Relaxed structures from a DFT study of SiHMe3 adsorbed on bare NiAl(110)

They can include metastable forms and reference structures, such as a clean host or a free molecule. Learned potentials proposed many of the starting structures, and made any amorphous part.

A slab (Al32C3H10Ni32Si), relaxed in r2SCAN+rVV10 with the first 32 atoms held:
78
Lattice="11.4299 0 0 -5.7149 8.0822 0 0 0 27" pbc="T T F"
Al 1.429 0 5
Al 4.286 0 5
Al 7.144 0 5
Al 10.001 0 5
Ni 0 2.021 5
Ni 2.857 2.021 5
Ni 5.715 2.021 5
Ni 8.572 2.021 5
Al -1.429 4.041 5
Al 1.429 4.041 5
Al 4.286 4.041 5
Al 7.144 4.041 5
Ni -2.857 6.062 5
Ni 0 6.062 5
Ni 2.857 6.062 5
Ni 5.715 6.062 5
Ni 0 0 7.021
Ni 2.857 0 7.021
Ni 5.715 0 7.021
Ni 8.572 0 7.021
Al -1.429 2.021 7.021
Al 1.429 2.021 7.021
Al 4.286 2.021 7.021
Al 7.144 2.021 7.021
Ni -2.857 4.041 7.021
Ni 0 4.041 7.021
Ni 2.857 4.041 7.021
Ni 5.715 4.041 7.021
Al -4.286 6.062 7.021
Al -1.429 6.062 7.021
Al 1.429 6.062 7.021
Al 4.286 6.062 7.021
Al 1.432 0.004 9.038
Al 10.002 0.003 9.037
Ni 0.001 2.03 9.037
Ni 2.869 2.024 9.005
Ni 5.713 2.015 9.016
Ni 8.563 2.024 9.002
Al 4.294 4.042 9.036
Al 7.136 4.042 9.036
Ni -2.869 6.059 9.004
Ni -0.001 6.053 9.038
Ni 2.866 6.059 9.002
Ni 5.717 6.069 9.018
Al -1.431 8.078 9.037
Al 1.427 8.079 9.037
Al -1.418 4.042 9.071
Al 1.418 4.041 9.072
Ni 2.858 -0.001 10.949
Ni 8.571 -0.001 10.947
Ni 2.892 4.043 10.941
Ni 8.538 4.037 10.94
Ni 0.001 8.07 10.949
Ni 0 0.01 10.95
Ni 5.715 4.041 10.953
Al 1.464 2 11.099
Al 4.289 2.012 11.148
Al 7.136 2.013 11.142
Al 9.97 2 11.095
Ni -0.001 4.038 11.09
Al -4.287 6.068 11.15
Al -1.464 6.078 11.1
Al 1.46 6.078 11.097
Al 4.293 6.069 11.143
H -0.011 4.014 12.748
Si -0.009 4.021 14.292
H -1.195 1.851 14.441
H 9.094 3.2 14.391
H 2.461 4.049 14.36
H -1.306 6.127 14.438
H 0.426 6.462 14.406
H 1.852 2.397 14.456
C -1.378 2.868 14.797
C 1.679 3.422 14.793
C -0.334 5.782 14.798
H -1.465 2.831 15.887
H 1.786 3.442 15.881
H -0.331 5.866 15.888

A slab (Al32C3H10Ni32Si), relaxed in r2SCAN+rVV10 with the first 32 atoms held:
78
Lattice="11.4299 0 0 -5.7149 8.0822 0 0 0 27" pbc="T T F"
Al 1.429 0 5
Al 4.286 0 5
Al 7.144 0 5
Al 10.001 0 5
Ni 0 2.021 5
Ni 2.857 2.021 5
Ni 5.715 2.021 5
Ni 8.572 2.021 5
Al -1.429 4.041 5
Al 1.429 4.041 5
Al 4.286 4.041 5
Al 7.144 4.041 5
Ni -2.857 6.062 5
Ni 0 6.062 5
Ni 2.857 6.062 5
Ni 5.715 6.062 5
Ni 0 0 7.021
Ni 2.857 0 7.021
Ni 5.715 0 7.021
Ni 8.572 0 7.021
Al -1.429 2.021 7.021
Al 1.429 2.021 7.021
Al 4.286 2.021 7.021
Al 7.144 2.021 7.021
Ni -2.857 4.041 7.021
Ni 0 4.041 7.021
Ni 2.857 4.041 7.021
Ni 5.715 4.041 7.021
Al -4.286 6.062 7.021
Al -1.429 6.062 7.021
Al 1.429 6.062 7.021
Al 4.286 6.062 7.021
Al 1.433 -0.001 9.035
Al 4.287 0.001 9.044
Al 7.139 0 9.035
Al 10.001 0.004 9.042
Ni 0.001 2.022 9.01
Ni 2.857 2.02 9.012
Ni 5.716 2.02 9.013
Ni 8.57 2.022 9.012
Al -1.429 4.04 9.043
Al 1.425 4.042 9.038
Al 4.287 4.038 9.039
Al 7.147 4.042 9.037
Ni -2.857 6.062 9.012
Ni -0.001 6.062 9.012
Ni 2.865 6.062 9.029
Ni 5.708 6.063 9.027
Ni 0.01 0.001 10.934
Ni 2.856 0.002 10.949
Ni 5.717 0.001 10.948
Ni 8.561 0 10.933
Ni -0.001 4.038 10.948
Ni 2.855 4.039 10.936
Ni 5.718 4.039 10.936
Ni 8.572 4.039 10.947
Al 1.428 2.021 11.139
Al 4.288 2.023 11.138
Al 7.144 2.021 11.142
Al 9.999 2.015 11.139
Al -4.278 6.06 11.127
Al -1.429 6.062 11.137
Al 1.419 6.06 11.129
Al 4.287 6.06 11.199
H 4.248 6.219 13.157
H 3.179 3.689 14.303
H 6.245 4.319 14.256
Si 4.337 5.846 14.628
H 2.023 4.961 14.699
H 6.81 5.939 14.671
C 3.017 4.57 14.93
C 6.054 5.183 14.897
H 10.482 0.118 15.233
H 3.037 7.848 15.267
C 4.024 7.452 15.517
H 6.19 4.871 15.936
H 3.02 4.248 15.975
H 4.072 7.321 16.601

A slab (Al32C3H10Ni32Si), relaxed in r2SCAN+rVV10 with the first 32 atoms held:
78
Lattice="11.4299 0 0 -5.7149 8.0822 0 0 0 27" pbc="T T F"
Al 1.429 0 5
Al 4.286 0 5
Al 7.144 0 5
Al 10.001 0 5
Ni 0 2.021 5
Ni 2.857 2.021 5
Ni 5.715 2.021 5
Ni 8.572 2.021 5
Al -1.429 4.041 5
Al 1.429 4.041 5
Al 4.286 4.041 5
Al 7.144 4.041 5
Ni -2.857 6.062 5
Ni 0 6.062 5
Ni 2.857 6.062 5
Ni 5.715 6.062 5
Ni 0 0 7.021
Ni 2.857 0 7.021
Ni 5.715 0 7.021
Ni 8.572 0 7.021
Al -1.429 2.021 7.021
Al 1.429 2.021 7.021
Al 4.286 2.021 7.021
Al 7.144 2.021 7.021
Ni -2.857 4.041 7.021
Ni 0 4.041 7.021
Ni 2.857 4.041 7.021
Ni 5.715 4.041 7.021
Al -4.286 6.062 7.021
Al -1.429 6.062 7.021
Al 1.429 6.062 7.021
Al 4.286 6.062 7.021
Al 1.43 0.004 9.037
Al 4.289 0.005 9.037
Ni -0.009 2.024 9.002
Ni 2.859 2.03 9.037
Ni 5.725 2.024 9.005
Ni 8.57 2.014 9.017
Al -1.436 4.041 9.036
Al 7.151 4.042 9.036
Ni -2.855 6.068 9.017
Ni -0.011 6.059 9.004
Ni 2.856 6.053 9.038
Ni 5.724 6.059 9.002
Al 1.426 8.079 9.038
Al 4.285 8.079 9.037
Al 1.44 4.042 9.071
Al 4.275 4.041 9.072
Ni 0 0.001 10.947
Ni 2.858 0.012 10.95
Ni 5.714 0 10.949
Ni -0.034 4.038 10.941
Ni 5.75 4.045 10.941
Ni 2.858 8.072 10.95
Ni -2.858 4.042 10.953
Al 1.398 2.003 11.096
Al 4.321 2.002 11.101
Al 7.146 2.013 11.147
Al 9.994 2.014 11.142
Ni 2.857 4.043 11.091
Al -4.278 6.07 11.141
Al -1.43 6.069 11.149
Al 1.393 6.081 11.099
Al 4.317 6.081 11.097
H 2.853 4.05 12.751
Si 2.834 4.044 14.296
H 2.442 1.598 14.393
H 0.915 2.488 14.422
H 5.151 3.187 14.422
H 0.893 5.572 14.423
H 2.408 6.483 14.411
H 5.131 4.948 14.45
C 1.944 2.487 14.789
C 4.619 4.056 14.817
C 1.92 5.584 14.797
H 1.913 2.398 15.879
H 4.701 4.039 15.907
H 1.879 5.664 15.887

A slab (Al32C3H10Ni32Si), relaxed in rev-vdW-DF2 with the first 32 atoms held:
78
Lattice="11.5225 0 0 -5.7612 8.1476 0 0 0 27.2187" pbc="T T F"
Al 1.441 0 5.04
Al 4.321 0 5.04
Al 7.202 0 5.04
Al 10.082 0 5.04
Ni 0 2.037 5.04
Ni 2.88 2.037 5.04
Ni 5.761 2.037 5.04
Ni 8.641 2.037 5.04
Al -1.441 4.074 5.04
Al 1.441 4.074 5.04
Al 4.321 4.074 5.04
Al 7.202 4.074 5.04
Ni -2.88 6.111 5.04
Ni 0 6.111 5.04
Ni 2.88 6.111 5.04
Ni 5.761 6.111 5.04
Ni 0 0 7.078
Ni 2.88 0 7.078
Ni 5.761 0 7.078
Ni 8.641 0 7.078
Al -1.441 2.037 7.078
Al 1.441 2.037 7.078
Al 4.321 2.037 7.078
Al 7.202 2.037 7.078
Ni -2.88 4.074 7.078
Ni 0 4.074 7.078
Ni 2.88 4.074 7.078
Ni 5.761 4.074 7.078
Al -4.321 6.111 7.078
Al -1.441 6.111 7.078
Al 1.441 6.111 7.078
Al 4.321 6.111 7.078
Al 1.441 0.003 9.113
Al 4.324 0.004 9.114
Ni -0.008 2.041 9.071
Ni 2.882 2.047 9.105
Ni 5.771 2.041 9.073
Ni 8.639 2.032 9.085
Al -1.448 4.075 9.112
Al 1.451 4.075 9.147
Al 4.31 4.074 9.147
Al 7.209 4.075 9.111
Ni -2.878 6.118 9.087
Ni -0.01 6.108 9.072
Ni 2.88 6.102 9.106
Ni 5.769 6.108 9.07
Al 1.438 8.145 9.113
Al 4.32 8.146 9.113
Ni -0.001 0 11.041
Ni 2.881 0.01 11.043
Ni 5.762 0 11.042
Ni -2.88 4.074 11.047
Ni -0.035 4.071 11.033
Ni 5.796 4.077 11.033
Ni 2.881 8.137 11.041
Al 1.411 2.018 11.195
Al 4.356 2.018 11.198
Al 7.204 2.03 11.249
Al 10.073 2.03 11.243
Ni 2.881 4.071 11.175
Al -4.314 6.118 11.245
Al 1.405 6.127 11.2
Al 4.351 6.128 11.197
Al -1.441 6.118 11.25
H 2.888 4.055 12.881
Si 2.87 4.053 14.434
H 5.302 3.547 14.543
H 0.403 3.748 14.492
H 2.096 6.423 14.546
H 4.341 2.049 14.6
H 1.235 2.178 14.578
H 3.87 6.33 14.61
C 1.267 3.222 14.926
C 4.388 3.091 14.955
C 2.942 5.849 14.955
H 1.154 3.218 16.022
H 4.477 3.071 16.052
H 2.906 5.929 16.053

A slab (Al32C3H10Ni32Si), relaxed in vdW-DF2 with the first 32 atoms held:
78
Lattice="11.7522 0 0 -5.8761 8.3101 0 0 0 27.7614" pbc="T T F"
Al 1.469 0 5.141
Al 4.407 0 5.141
Al 7.346 0 5.141
Al 10.283 0 5.141
Ni 0 2.078 5.141
Ni 2.938 2.078 5.141
Ni 5.876 2.078 5.141
Ni 8.814 2.078 5.141
Al -1.469 4.155 5.141
Al 1.469 4.155 5.141
Al 4.407 4.155 5.141
Al 7.346 4.155 5.141
Ni -2.938 6.233 5.141
Ni 0 6.233 5.141
Ni 2.938 6.233 5.141
Ni 5.876 6.233 5.141
Ni 0 0 7.219
Ni 2.938 0 7.219
Ni 5.876 0 7.219
Ni 8.814 0 7.219
Al -1.469 2.078 7.219
Al 1.469 2.078 7.219
Al 4.407 2.078 7.219
Al 7.346 2.078 7.219
Ni -2.938 4.155 7.219
Ni 0 4.155 7.219
Ni 2.938 4.155 7.219
Ni 5.876 4.155 7.219
Al -4.407 6.233 7.219
Al -1.469 6.233 7.219
Al 1.469 6.233 7.219
Al 4.407 6.233 7.219
Ni -0.002 2.084 9.242
Ni 5.88 2.083 9.243
Ni -0.004 6.231 9.242
Ni 5.879 6.23 9.241
Al 1.469 0.001 9.307
Al 4.41 0.002 9.307
Al 7.342 0.001 9.307
Al 10.284 0.002 9.306
Ni 2.939 2.082 9.263
Ni 8.812 2.075 9.255
Al -1.474 4.157 9.306
Al 1.485 4.157 9.346
Al 4.391 4.156 9.346
Al 7.35 4.156 9.306
Ni -2.936 6.237 9.256
Ni 2.937 6.231 9.265
Ni 0.001 0.003 11.279
Ni 2.938 0.008 11.281
Ni 5.876 0.003 11.279
Ni -2.938 4.157 11.284
Ni -0.028 4.154 11.275
Ni 5.904 4.16 11.275
Ni 2.938 8.306 11.278
Al 1.443 2.062 11.431
Al 4.438 2.062 11.434
Ni 2.938 4.158 11.412
Al 1.436 6.253 11.433
Al 4.435 6.253 11.429
Al 7.346 2.074 11.482
Al 10.276 2.074 11.478
Al -4.4 6.24 11.477
Al -1.47 6.24 11.482
H 2.94 4.165 13.38
Si 2.943 4.174 14.899
H 0.486 3.747 15.049
H 5.406 3.787 15.046
H 1.384 2.227 15.098
H 4.533 2.252 15.09
H 2.045 6.506 15.061
H 3.81 6.517 15.068
C 1.381 3.263 15.449
C 4.519 3.287 15.445
C 2.929 5.985 15.439
H 1.298 3.246 16.54
H 4.603 3.268 16.535
H 2.924 6.066 16.53
